Relaxed surfaces of CsHf6O2N7 (C2/m)

Miller indices refer to the conventional cell with roughly a = 5.6 Å, b = 9.7 Å, c = 9.8 Å, beta = 90.3°. A slab's termination, or an adsorbate's site, needn't be the most stable one. Unless it was free, the lattice is the bulk crystal's, which may come from another functional.

A (001) slab (4 Cs, 24 Hf, 28 N and 8 O atoms), relaxed in r2SCAN+rVV10:
64
Lattice="5.6043 0 0 0.0094 9.7015 0 0 0 36.2275" pbc="T T F"
Cs 5.587 0.02 8.471
N 3.709 0.108 10.829
N 0.871 1.684 10.819
N 0.891 4.957 10.823
N 3.691 6.592 10.834
O 3.694 3.313 10.899
O 0.886 8.216 10.882
Hf 1.77 3.338 11.677
Hf 4.639 4.993 11.673
Hf 1.845 6.521 11.714
Hf 1.87 0.149 11.762
Hf 4.657 1.677 11.786
Hf 4.575 8.172 11.762
N 5.576 3.337 13.14
N 2.75 4.951 13.125
N 5.546 6.571 13.142
N 5.565 0.106 13.174
N 2.742 1.702 13.16
N 2.778 8.206 13.161
Hf 3.661 3.387 14.537
Hf 0.854 4.91 14.548
Hf 3.655 0.062 14.608
Hf 0.942 1.73 14.59
Hf 3.747 6.577 14.57
Hf 0.869 8.232 14.567
O 4.624 1.724 15.421
O 1.83 6.558 15.403
N 1.805 0.101 15.493
N 1.834 3.356 15.464
N 4.616 4.95 15.454
N 4.637 8.188 15.484
Cs 5.487 0.215 18.134
Cs 2.677 5.064 18.093
N 0.754 5.179 20.734
N 3.537 6.793 20.744
N 3.548 0.329 20.773
N 0.726 1.924 20.764
O 3.54 3.555 20.807
O 0.739 8.423 20.824
Hf 1.618 3.549 21.637
Hf 4.508 5.217 21.619
Hf 1.706 0.37 21.68
Hf 4.503 1.893 21.691
Hf 1.7 6.749 21.661
Hf 4.427 8.404 21.658
N 5.414 0.328 23.103
N 2.588 1.943 23.087
N 5.422 3.578 23.068
N 2.599 5.173 23.053
N 5.396 6.775 23.066
N 2.628 8.41 23.085
Hf 3.506 3.603 24.441
Hf 0.689 5.13 24.465
Hf 3.598 6.809 24.465
Hf 0.724 8.46 24.514
Hf 3.524 0.287 24.554
Hf 0.79 1.941 24.55
O 4.47 1.967 25.328
O 1.683 6.765 25.345
N 1.669 0.323 25.404
N 1.689 3.596 25.408
N 4.455 5.171 25.398
N 4.483 8.389 25.394
Cs 2.576 5.26 27.756

A (13-2) slab (5 Cs, 30 Hf, 35 N and 10 O atoms), relaxed in r2SCAN+rVV10:
80
Lattice="9.7015 0 0 0.2197 11.3365 0 0 0 27.2801" pbc="T T F"
O 8.21 2.933 8.109
N 1.69 2.802 8.223
N 4.963 2.793 8.288
Cs 9.692 0.183 8.59
Hf 3.328 3.837 8.603
Hf 6.526 3.892 8.643
Hf 0.152 3.915 8.667
N 1.713 5.701 8.87
N 4.967 5.681 8.86
N 8.208 5.722 8.905
Hf 3.4 7.135 9.104
Hf 6.582 7.231 9.099
Hf 9.771 7.162 9.108
O 1.733 8.499 9.274
N 4.935 8.506 9.271
N 8.226 8.545 9.264
N 0.112 3.993 10.745
O 3.347 4.017 10.703
N 6.571 3.971 10.714
Cs 4.83 1.2 10.905
Hf 1.694 5.206 11.1
Hf 5.005 5.188 11.124
Hf 8.179 5.171 11.056
N 3.363 6.984 11.185
N 6.573 6.996 11.188
N 9.812 7.008 11.181
Hf 4.93 8.714 11.285
Hf 8.236 8.738 11.288
Hf 1.735 8.788 11.332
O 6.575 9.912 11.732
N 3.356 9.952 11.708
N 9.818 9.969 11.687
N 1.717 5.437 13.143
O 8.205 5.499 13.117
N 4.971 5.446 13.161
Hf 3.342 6.643 13.464
Hf 0.16 6.701 13.539
Hf 6.534 6.715 13.524
Cs 9.707 2.709 13.64
N 1.72 8.362 13.617
N 4.966 8.378 13.64
N 8.212 8.393 13.663
Hf 9.772 10.055 13.741
Hf 3.398 10.04 13.756
Hf 6.59 10.113 13.816
N 4.961 11.309 14.119
N 8.215 11.319 14.137
O 1.727 11.256 14.163
O 3.357 6.843 15.549
N 6.576 6.803 15.572
N 9.816 6.787 15.593
Hf 8.197 7.967 15.948
Hf 1.696 8.018 15.992
Hf 5.002 8.041 15.995
N 9.822 9.747 16.099
N 3.359 9.759 16.093
N 6.569 9.771 16.095
Hf 1.534 0.248 16.224
Hf 4.707 0.23 16.156
Hf 8.018 0.213 16.18
Cs 4.882 4.218 16.376
N 9.601 1.425 16.535
N 3.141 1.448 16.566
O 6.365 1.402 16.577
N 1.706 8.21 18.016
N 4.997 8.249 18.009
O 8.199 8.256 18.006
Hf 3.35 9.525 18.181
Hf 6.532 9.621 18.177
Hf 9.862 9.593 18.172
N 1.724 11.033 18.376
N 4.965 11.075 18.42
N 8.219 11.054 18.411
Hf 3.186 1.527 18.637
Hf 9.56 1.503 18.613
Hf 6.384 1.581 18.677
Cs 9.721 5.235 18.69
N 4.749 2.626 18.992
N 8.023 2.617 19.057
O 1.503 2.485 19.171

A (101) slab (5 Cs, 30 Hf, 35 N and 10 O atoms), relaxed in r2SCAN+rVV10:
80
Lattice="9.7096 0 0 0 11.5182 0 0 0 26.9396" pbc="T T F"
O 0 7.273 8.146
N 3.256 7.131 8.213
N 6.454 7.131 8.213
Cs 4.855 4.451 8.338
Hf 1.686 8.233 8.605
Hf 4.855 8.216 8.596
Hf 8.024 8.233 8.605
N 3.211 10.035 8.783
N 6.498 10.035 8.783
N 0 10.089 8.805
Hf 1.656 0.007 8.966
Hf 4.855 0.042 8.988
Hf 8.053 0.007 8.966
O 0 1.332 9.135
N 3.231 1.371 9.081
N 6.478 1.371 9.081
Cs 0 5.533 10.738
N 1.615 8.379 10.675
O 4.855 8.444 10.687
N 8.095 8.379 10.675
Hf 0 9.577 10.976
Hf 3.185 9.618 11.034
Hf 6.525 9.618 11.034
Hf 3.199 1.66 11.093
Hf 6.511 1.66 11.093
N 1.651 11.412 11.05
N 4.855 11.429 11.068
N 8.059 11.412 11.05
Hf 0 1.647 11.185
O 4.855 2.834 11.507
N 1.602 2.87 11.488
N 8.108 2.87 11.488
O 0 9.981 13.034
N 3.247 9.917 13.063
N 6.462 9.917 13.063
Hf 4.855 11.163 13.328
Hf 1.672 11.175 13.412
Hf 8.038 11.175 13.412
N 0 1.347 13.47
N 3.221 1.347 13.47
N 6.488 1.347 13.47
Hf 1.672 3.038 13.528
Hf 8.038 3.038 13.528
Cs 4.855 7.106 13.47
Hf 4.855 3.05 13.611
O 0 4.232 13.905
N 3.247 4.296 13.876
N 6.462 4.296 13.876
O 4.855 11.379 15.433
N 1.602 11.342 15.451
N 8.108 11.342 15.451
Hf 0 1.048 15.755
Hf 3.199 1.035 15.847
Hf 6.511 1.035 15.847
N 1.651 2.801 15.889
N 4.855 2.784 15.872
N 8.059 2.801 15.889
Hf 3.185 4.595 15.906
Hf 6.525 4.595 15.906
Hf 0 4.636 15.963
Cs 0 8.68 16.202
N 1.615 5.834 16.265
O 4.855 5.769 16.253
N 8.095 5.834 16.265
O 0 1.362 17.805
N 3.231 1.324 17.859
N 6.478 1.324 17.859
Hf 1.656 2.687 17.974
Hf 4.855 2.652 17.952
Hf 8.053 2.687 17.974
N 0 4.123 18.135
N 3.211 4.177 18.157
N 6.498 4.177 18.157
Hf 1.686 5.979 18.335
Hf 4.855 5.996 18.343
Hf 8.024 5.979 18.335
Cs 4.855 9.762 18.602
N 3.256 7.082 18.726
N 6.454 7.082 18.726
O 0 6.94 18.794

A (12-1) slab (7 Cs, 42 Hf, 49 N and 14 O atoms), relaxed in r2SCAN+rVV10:
112
Lattice="11.275 0 0 5.3161 13.8361 0 0 0 28.6442" pbc="T T F"
N 9.983 9.978 8.092
Hf 10.412 8.127 8.546
N 11.107 5.95 8.662
O 11.984 1.897 8.871
Hf 11.724 3.902 8.854
N 11.065 12.998 8.9
Hf 11.349 11.062 9.048
Cs 4.039 1.753 9.066
N 12.274 8.737 9.311
O 7.131 1.961 9.363
N 2.157 4.558 9.535
Hf 13.013 6.628 9.516
Hf 7.298 0.003 9.739
N 13.538 11.655 9.831
N 8.34 4.853 10.029
Hf 14.148 9.526 10.049
N 3.474 7.564 10.134
Hf 8.594 2.919 10.274
N 9.735 7.888 10.421
N 9.533 0.684 10.463
Cs 7.846 10.556 10.486
Hf 9.935 5.775 10.598
Hf 15.45 12.473 10.585
O 4.686 10.401 10.685
Hf 11.652 1.38 10.774
N 10.947 3.669 10.769
O 11.038 10.721 11.106
N 6.025 13.194 11.147
Hf 11.317 8.682 11.415
N 12.35 6.552 11.485
Hf 1.806 4.24 11.559
N 2.079 2.255 11.749
N 12.34 13.648 11.772
N 13.562 9.415 12.037
Hf 12.668 11.67 12.014
Hf 3.201 7.232 12.135
N 8.396 2.721 12.285
O 3.472 5.184 12.414
Hf 8.728 0.722 12.517
Cs 6.681 5.457 12.588
N 14.901 12.314 12.579
O 9.861 5.529 12.723
Hf 4.517 10.079 12.748
N 4.834 8.093 13.014
Hf 10.109 3.487 13.109
N 10.914 1.363 13.2
Hf 5.782 12.998 13.19
N 11.101 8.442 13.428
N 6.149 10.982 13.525
Hf 11.504 6.438 13.626
Hf 1.791 2.062 13.745
N 12.279 4.208 13.731
N 12.464 11.365 14.019
O 2.133 0.037 14.059
Hf 12.775 9.349 14.186
Cs 5.316 0.208 14.322
N 13.612 7.126 14.322
Hf 3.174 4.904 14.458
O 8.499 0.38 14.586
N 3.485 2.888 14.625
N 14.944 10.044 14.913
Hf 14.158 12.191 14.9
Hf 4.444 7.815 15.018
N 9.8 3.271 15.12
N 4.848 5.811 15.216
N 5.034 12.89 15.444
Hf 10.166 1.255 15.454
Hf 5.839 10.766 15.535
N 11.114 6.16 15.63
Hf 11.432 4.174 15.896
O 6.087 8.724 15.921
N 1.048 1.938 16.065
Cs 9.268 8.796 16.056
Hf 7.22 13.531 16.127
O 12.477 9.069 16.231
N 7.552 11.532 16.359
Hf 12.747 7.02 16.509
Hf 3.281 2.583 16.63
N 2.386 4.838 16.607
N 3.608 0.605 16.872
N 13.87 11.998 16.895
Hf 14.142 10.013 17.086
Hf 4.632 5.571 17.229
N 3.599 7.701 17.159
N 9.923 1.059 17.497
O 4.91 3.531 17.538
N 5.002 10.584 17.875
Hf 15.572 12.873 17.87
O 11.262 3.852 17.959
Hf 6.014 8.478 18.047
Hf 11.773 1.78 18.06
Cs 8.102 3.696 18.158
N 6.214 6.365 18.223
N 6.415 13.569 18.182
Hf 7.355 11.334 18.371
N 12.475 6.688 18.511
Hf 13.076 4.727 18.595
N 7.609 9.399 18.615
N 2.411 2.598 18.813
Hf 3.334 0.414 18.905
Hf 2.936 7.625 19.128
N 13.792 9.695 19.11
N 3.674 5.516 19.333
O 8.818 12.292 19.281
Hf 4.599 3.191 19.596
Cs 11.909 12.499 19.578
N 4.883 1.255 19.744
Hf 4.224 10.351 19.791
O 15.24 12.356 19.773
N 4.842 8.303 19.982
Hf 5.536 6.126 20.098
N 5.965 4.275 20.552

A (13-3) slab (5 Cs, 30 Hf, 35 N and 10 O atoms), relaxed in r2SCAN+rVV10 with the first 32 atoms held:
80
Lattice="9.7015 0 0 5.0731 12.926 0 0 0 26.2855" pbc="T T F"
Hf 9.775 10.83 11.192
Hf 13.098 10.813 11.215
Hf 6.592 10.886 11.259
O 8.203 6.221 11.43
N 11.425 9.146 11.405
N 4.966 9.156 11.417
N 8.209 9.166 11.429
N 4.965 12.129 11.353
N 8.211 12.143 11.369
O 11.431 12.092 11.404
N 4.967 6.183 11.481
N 11.422 6.17 11.465
Hf 3.34 7.426 11.574
Hf 6.535 7.499 11.618
Hf 9.858 7.482 11.642
Cs 9.707 3.591 12.493
Hf 14.629 12.626 13.344
Hf 8.25 12.609 13.367
Hf 11.446 12.682 13.411
N 4.745 0.999 13.504
N 7.991 1.012 13.52
O 1.51 0.961 13.555
O 3.355 8.017 13.581
N 6.574 7.965 13.616
N 9.821 7.979 13.633
N 6.576 10.942 13.556
N 9.819 10.952 13.568
N 13.062 10.962 13.58
Hf 8.193 9.222 13.726
Hf 5.01 9.278 13.793
Hf 11.389 9.295 13.77
Cs 4.859 5.387 14.644
O 3.354 4.63 9.138
N 9.786 10.282 9.228
N 13.07 10.313 9.234
Cs 8.426 1.719 9.253
N 6.576 4.45 9.298
N 9.815 7.434 9.3
N 3.364 7.497 9.342
N 6.565 7.455 9.306
Hf 8.247 8.929 9.294
Hf 4.919 8.963 9.278
Hf 11.439 9.015 9.269
O 6.596 10.252 9.265
N 9.8 4.448 9.368
Hf 8.185 5.609 9.463
Hf 5.03 5.679 9.493
Hf 11.364 5.66 9.486
Cs 4.328 2.125 10.483
Hf 4.707 1.615 15.464
Hf 8.024 1.611 15.49
Hf 1.53 1.655 15.526
N 3.141 2.892 15.601
O 6.369 2.85 15.621
N 9.6 2.875 15.583
O 8.212 9.789 15.726
N 14.675 12.747 15.731
N 8.218 12.762 15.719
N 11.418 12.769 15.72
N 4.97 9.758 15.755
N 11.424 9.751 15.752
Hf 13.053 10.961 15.947
Hf 6.55 11.029 15.97
Hf 9.855 11.049 15.967
Cs 9.685 7.114 17.271
Hf 3.194 3.396 17.613
Hf 9.565 3.353 17.612
Hf 6.386 3.454 17.641
N 1.5 1.531 17.719
N 8.001 1.558 17.742
N 4.754 4.546 17.684
Hf 3.128 0.012 17.822
Hf 6.316 0.103 17.797
Hf 9.644 0.058 17.809
N 4.748 1.591 17.758
N 8.03 4.528 17.858
N 6.575 11.634 17.894
N 9.852 11.652 17.893
O 13.038 11.678 17.874
O 11.208 4.424 17.978

A (13-1) slab (8 Cs, 48 Hf, 56 N and 16 O atoms), relaxed in r2SCAN+rVV10:
128
Lattice="11.4602 0 0 2.8801 17.4029 0 0 0 27.2014" pbc="T T F"
O 9.241 11.432 8.22
O 1.97 2.612 8.342
N 10.497 8.411 8.33
Cs 0.298 0.09 8.38
N 6.126 17.133 8.406
N 11.835 5.445 8.474
N 7.524 14.18 8.479
Hf 11.988 7.348 8.987
Hf 9.123 13.221 9.048
Hf 7.666 16.053 9.022
Hf 3.482 1.544 9.087
Hf 1.949 4.492 9.065
Hf 10.547 10.199 9.054
N 5.665 0.88 9.7
N 4.249 3.751 9.739
N 2.786 6.642 9.69
N 12.813 9.572 9.716
N 9.943 15.361 9.689
N 11.397 12.465 9.767
Hf 6.158 2.961 10.271
Hf 4.801 5.851 10.27
Hf 3.301 8.657 10.26
Hf 13.284 11.639 10.267
Hf 11.95 14.526 10.291
Hf 10.472 17.36 10.265
Cs 9.782 4.753 10.614
Cs 5.586 13.208 10.63
O 8.033 2.025 10.731
N 6.633 4.92 10.737
N 5.142 7.854 10.733
O 3.711 10.718 10.742
N 2.337 13.617 10.723
N 12.345 16.564 10.696
N 3.081 1.387 11.122
N 1.618 4.281 11.103
O 11.697 7.196 11.089
N 10.221 10.079 11.128
N 8.78 12.994 11.098
O 7.405 15.91 11.107
Hf 3.312 3.331 11.696
Hf 11.904 9.148 11.735
Hf 10.457 12.014 11.688
Hf 4.763 0.46 11.759
Hf 1.898 6.172 11.764
Hf 9.069 14.874 11.775
N 5.62 2.641 12.251
N 4.157 5.538 12.253
N 2.734 8.414 12.262
N 12.766 11.337 12.261
N 11.327 14.253 12.263
N 9.926 17.127 12.255
Hf 4.918 7.75 12.734
Hf 13.569 13.488 12.75
Hf 12.128 16.468 12.731
Hf 7.874 1.944 12.806
Hf 6.396 4.789 12.756
Hf 3.545 10.629 12.803
N 9.552 0.961 13.403
N 8.11 3.876 13.383
O 6.614 6.755 13.414
N 5.231 9.657 13.403
N 3.812 12.563 13.376
O 13.804 15.455 13.405
Cs 8.438 9.319 13.511
Cs 1.356 0.664 13.69
N 4.563 0.327 13.799
O 3.181 3.229 13.788
N 1.684 6.107 13.819
N 11.702 9.022 13.798
O 10.331 11.931 13.796
N 8.863 14.823 13.825
Hf 3.398 5.194 14.446
Hf 1.921 8.04 14.396
Hf 9.13 16.757 14.399
Hf 4.877 2.233 14.467
Hf 12.007 10.918 14.471
Hf 10.566 13.898 14.452
N 7.06 1.569 14.94
N 5.638 4.445 14.949
N 2.749 10.259 14.947
N 12.808 13.133 14.938
N 11.369 16.049 14.94
N 4.175 7.342 14.95
Hf 7.896 3.812 15.437
Hf 5.031 9.523 15.442
Hf 3.606 12.512 15.427
Hf 9.351 0.835 15.467
Hf 6.483 6.652 15.506
Hf 13.677 15.372 15.513
O 9.557 2.787 16.112
N 8.176 5.702 16.098
N 6.713 8.596 16.079
O 5.27 11.476 16.094
N 3.895 14.392 16.103
N 13.914 17.307 16.074
N 4.652 2.129 16.469
N 3.161 5.063 16.464
O 1.761 7.958 16.47
N 11.79 10.822 16.505
N 10.338 13.769 16.478
O 8.964 16.669 16.459
Cs 11.472 5.23 16.587
Cs 7.088 14.178 16.571
Hf 6.494 1.326 16.941
Hf 4.993 4.132 16.931
Hf 3.637 7.022 16.93
Hf 2.202 10.026 16.937
Hf 12.185 12.86 16.91
Hf 10.851 15.747 16.934
N 12.737 14.921 17.434
N 8.442 0.412 17.485
N 7.009 3.341 17.512
N 5.545 6.232 17.463
N 4.129 9.103 17.501
N 2.731 12.025 17.512
Hf 7.846 5.491 18.136
Hf 6.312 8.439 18.114
Hf 13.587 17.187 18.148
Hf 9.266 2.635 18.215
Hf 5.009 11.333 18.18
Hf 3.552 14.165 18.153
N 9.42 4.538 18.727
N 5.151 13.206 18.723
Cs 9.496 9.893 18.821
N 6.549 10.253 18.795
N 10.758 1.572 18.872
O 7.824 7.371 18.859
O 3.434 15.954 18.982

A (13-1) slab (4 Cs, 24 Hf, 28 N and 8 O atoms), relaxed in r2SCAN+rVV10 with the first 25 atoms held:
64
Lattice="9.7015 0 0 5.0677 10.2788 0 0 0 27.0655" pbc="T T F"
Hf 8.188 4.598 11.667
Hf 11.383 4.645 11.737
Hf 5.005 4.62 11.751
N 6.571 6.23 12.233
N 9.814 6.235 12.248
N 3.356 6.239 12.263
Hf 4.922 7.849 12.745
Hf 8.245 7.824 12.759
Hf 11.44 7.872 12.829
N 9.813 8.962 13.434
O 6.577 8.906 13.465
N 13.059 8.967 13.455
Cs 9.707 1.46 13.601
N 11.422 4.232 13.747
O 8.203 4.294 13.737
N 4.967 4.238 13.767
Hf 3.34 5.328 14.372
Hf 6.535 5.376 14.443
Hf 9.858 5.351 14.457
N 11.425 6.961 14.938
N 4.966 6.965 14.953
N 8.209 6.969 14.969
Hf 6.592 8.602 15.535
Hf 9.775 8.579 15.45
Hf 13.098 8.554 15.464
N 1.685 2.957 8.338
O 8.222 3.07 8.299
Cs 9.765 0.474 8.518
N 4.963 2.836 8.477
Hf 3.343 3.825 8.984
Hf 6.522 3.859 9.03
Hf 9.859 3.965 9.028
N 4.956 5.582 9.614
N 11.413 5.633 9.641
N 8.214 5.63 9.667
Hf 13.091 6.91 10.232
Hf 6.587 6.995 10.249
Hf 9.772 6.963 10.235
N 4.934 8.209 10.721
N 8.213 8.23 10.75
O 11.438 8.191 10.762
Cs 4.845 0.787 10.968
N 9.819 3.528 11.043
O 3.34 3.566 11.048
N 6.571 3.512 11.05
O 11.435 9.616 16.133
N 4.959 9.685 16.085
N 8.218 9.677 16.133
O 3.349 5.009 16.4
N 6.549 4.975 16.415
N 9.845 4.994 16.422
Cs 4.907 2.185 16.579
Hf 8.198 6.17 16.965
Hf 5.009 6.27 16.984
Hf 11.385 6.264 16.977
N 6.573 7.564 17.487
N 13.062 7.568 17.512
N 9.816 7.577 17.56
Hf 8.266 9.312 18.18
Hf 11.45 9.332 18.225
Hf 4.94 9.371 18.158
N 4.759 0.044 18.718
N 13.063 10.197 18.883
O 6.61 10.03 18.976

A (100) slab (4 Cs, 24 Hf, 28 N and 8 O atoms), relaxed in r2SCAN+rVV10:
64
Lattice="9.7096 0 0 0 9.9268 0 0 0 28.4004" pbc="T T F"
Cs 4.855 1.462 6.263
N 1.655 3.092 8.012
N 8.054 3.092 8.012
O 4.855 3.443 7.978
Hf 0 3.634 8.935
Hf 3.161 3.781 9.034
Hf 6.549 3.781 9.034
N 1.648 5.141 10.127
N 8.061 5.141 10.127
N 4.855 5.196 10.207
N 3.231 2.77 10.84
N 6.478 2.77 10.84
O 0 2.767 10.872
Hf 0 6.303 11.1
Hf 3.201 6.321 11.093
Hf 6.509 6.321 11.093
Hf 4.855 3.583 11.734
Hf 1.659 3.59 11.8
Hf 8.051 3.59 11.8
N 1.609 7.405 11.887
O 4.855 7.372 11.911
N 8.1 7.405 11.887
Cs 0 0.107 12.771
N 0 5.107 12.799
N 3.205 5.132 12.801
N 6.505 5.132 12.801
N 1.614 2.79 13.705
N 8.096 2.79 13.705
O 4.855 2.86 13.719
Hf 1.665 6.593 13.756
Hf 4.855 6.59 13.831
Hf 8.044 6.593 13.756
Hf 0 3.686 14.569
Hf 3.19 3.682 14.645
Hf 6.52 3.682 14.645
O 0 7.416 14.681
N 3.241 7.486 14.696
N 6.468 7.486 14.696
Cs 4.855 0.242 15.63
N 1.65 5.144 15.599
N 8.06 5.144 15.599
N 4.855 5.169 15.602
O 0 2.904 16.489
N 3.246 2.871 16.513
N 6.464 2.871 16.513
Hf 3.196 6.686 16.6
Hf 6.514 6.686 16.6
Hf 0 6.693 16.666
Hf 1.654 3.955 17.308
Hf 4.855 3.973 17.3
Hf 8.056 3.955 17.308
O 4.855 7.509 17.528
N 1.624 7.505 17.56
N 8.086 7.505 17.56
N 0 5.08 18.193
N 3.207 5.135 18.274
N 6.503 5.135 18.274
Hf 1.694 6.495 19.367
Hf 8.016 6.495 19.367
Hf 4.855 6.642 19.466
O 0 6.832 20.423
N 3.199 7.184 20.389
N 6.51 7.184 20.389
Cs 0 8.813 22.137
